Relaxed crystal structures

CdPt(CN)4 (Immm), relaxed in r2SCAN:
{"group": "Immm", "cell": {"a": 3.583, "b": 9.524, "c": 10.661}, "sites": [["Cd", "2a", 0, 0, 0], ["Pt", "2c", 0.5, 0.5, 0], ["C", "4h", 0, 0.2068, 0.5], ["C", "4i", 0, 0, 0.3144], ["N", "4h", 0, 0.3289, 0.5], ["N", "4i", 0, 0, 0.206]]}

CdNi(CN)4 (Immm), relaxed in r2SCAN:
{"group": "Immm", "cell": {"a": 3.588, "b": 9.235, "c": 10.372}, "sites": [["Cd", "2a", 0, 0, 0], ["Ni", "2c", 0.5, 0.5, 0], ["C", "4h", 0, 0.1978, 0.5], ["C", "4i", 0, 0, 0.3232], ["N", "4h", 0, 0.3239, 0.5], ["N", "4i", 0, 0, 0.2117]]}

Ag2Cd(CN)4 (C2/m), relaxed in r2SCAN:
{"group": "C2/m", "cell": {"a": 18.122, "b": 3.613, "c": 6.19, "beta": 82.87}, "sites": [["Cd", "2a", 0, 0, 0], ["N", "4i", 0.1062, 0, 0.778], ["C", "4i", 0.1695, 0, 0.7218], ["Ag", "4i", 0.2832, 0, 0.6758], ["C", "4i", 0.3917, 0, 0.7402], ["N", "4i", 0.4494, 0, 0.8042]]}
